Relaxed structures: P4/nmm Bi2OS2(001) on Pm-3m KMgH3(100)

2 cells of Bi2OS2(001) on 2 of KMgH3(100), with [1-10] along [011]; the film is strained by +0.6% and +0.6% in the plane and −0.2% along its normal. The learned potential PET-MAD placed the film on the substrate, for up to three pairs of terminations. DFT then relaxed up to 6 Å on each side of the interface, with the rest of the substrate held and the rest of the film rigid, and the same atoms of each slab alone.

The interface (16 Bi, 30 H, 10 K, 10 Mg, 8 O and 16 S atoms), relaxed in r2SCAN+rVV10:
90
Lattice="3.9735 3.9735 0 -3.9735 3.9735 0 0 0 60.48" pbc="T T F"
H 1.977 1.982 6.538
K -0.002 7.941 6.6
Mg -1.986 5.955 8.414
H -0.066 1.938 8.566
H -2.037 3.908 8.569
H 2.034 4.033 8.567
H 0.061 6.008 8.567
Mg 1.986 5.956 8.778
H 1.984 1.985 10.519
K -0.003 3.971 10.515
H 1.984 5.961 10.636
K 0 7.946 10.554
Mg -1.987 1.987 12.548
H 0 1.987 12.548
Mg 1.987 1.987 12.548
H -1.987 3.974 12.548
H 1.987 3.973 12.548
H 0 5.96 12.548
K 0 0 14.534
H -1.987 1.987 14.534
H 1.987 1.987 14.534
K 0 3.974 14.534
Mg -1.987 1.987 16.521
H 0 1.987 16.521
Mg 1.987 1.987 16.521
H -1.987 3.974 16.521
H 1.987 3.973 16.521
H 0 5.96 16.521
K 0 0 18.508
H -1.987 1.987 18.508
H 1.987 1.987 18.508
K 0 3.974 18.508
Mg -1.987 1.987 20.495
H 0 1.987 20.495
Mg 1.987 1.987 20.495
H -1.987 3.974 20.495
H 1.987 3.973 20.495
H 0 5.96 20.495
H 1.994 1.999 22.422
K 0.004 0.008 22.545
H -1.985 1.991 22.539
K 0.005 3.982 22.494
Mg 1.993 1.997 24.289
H 0.062 2.045 24.5
H 1.952 3.933 24.524
H -1.933 4.04 24.495
H -0.045 5.93 24.52
Mg -1.974 2.008 24.651
K 0.015 3.992 26.401
H -1.956 2.055 26.587
S 0.382 0.478 29.173
S 0.319 4.403 29.432
Bi -1.74 2.329 29.48
Bi 2.254 2.352 29.652
S -1.695 2.379 32.012
S 2.28 2.383 32.107
Bi 0.295 0.397 33.393
Bi 0.295 4.37 33.393
O 0.294 2.383 34.639
O -1.692 4.371 34.641
O 2.282 4.371 34.641
O 0.294 6.356 34.639
Bi -1.693 2.384 35.888
Bi 2.281 2.383 35.888
S 0.295 0.397 37.236
S 0.295 4.37 37.236
Bi 0.294 0.397 39.739
Bi 0.294 4.37 39.739
S -1.693 2.384 40.087
S 2.28 2.384 40.087
S 0.295 0.397 43.081
S 0.295 4.37 43.081
Bi -1.692 2.383 43.429
Bi 2.282 2.383 43.429
S -1.692 2.383 45.932
S 2.282 2.383 45.932
Bi 0.295 0.397 47.278
Bi 0.295 4.37 47.278
O 0.294 2.383 48.524
O -1.692 4.371 48.526
O 2.282 4.371 48.526
O 0.294 6.356 48.524
Bi -1.693 2.384 49.773
Bi 2.281 2.383 49.773
S 0.294 0.397 51.095
S 0.294 4.371 51.095
Bi 0.283 0.4 53.579
Bi 0.283 4.373 53.579
S -1.683 2.392 53.891
S 2.29 2.392 53.891

The strained slab of P4/nmm Bi2OS2(001) alone (16 Bi, 8 O and 16 S atoms), relaxed in r2SCAN+rVV10:
40
Lattice="3.9735 3.9735 0 -3.9735 3.9735 0 0 0 38.4" pbc="T T F"
S 0.379 0.472 6.893
S 0.379 4.446 6.885
Bi -1.699 2.407 7.207
Bi 2.273 2.406 7.209
S -1.671 2.417 9.69
S 2.306 2.419 9.695
Bi 0.319 0.431 11.017
Bi 0.319 4.405 11.017
O 0.318 2.417 12.264
O -1.668 4.405 12.266
O 2.306 4.405 12.266
O 0.318 6.391 12.264
Bi -1.669 2.418 13.513
Bi 2.305 2.418 13.513
S 0.319 0.431 14.86
S 0.319 4.405 14.86
Bi 0.319 0.431 17.363
Bi 0.318 4.404 17.363
S -1.669 2.418 17.711
S 2.304 2.418 17.711
S 0.319 0.431 20.705
S 0.319 4.405 20.705
Bi -1.668 2.418 21.053
Bi 2.306 2.418 21.053
S -1.668 2.418 23.556
S 2.306 2.418 23.556
Bi 0.319 0.431 24.902
Bi 0.319 4.405 24.902
O 0.318 2.417 26.149
O 0.318 6.391 26.149
O -1.668 4.405 26.151
O 2.306 4.405 26.151
Bi -1.669 2.418 27.398
Bi 2.305 2.418 27.398
S 0.318 0.432 28.719
S 0.318 4.405 28.719
Bi 0.307 0.434 31.204
Bi 0.307 4.408 31.204
S -1.659 2.426 31.515
S 2.315 2.426 31.515
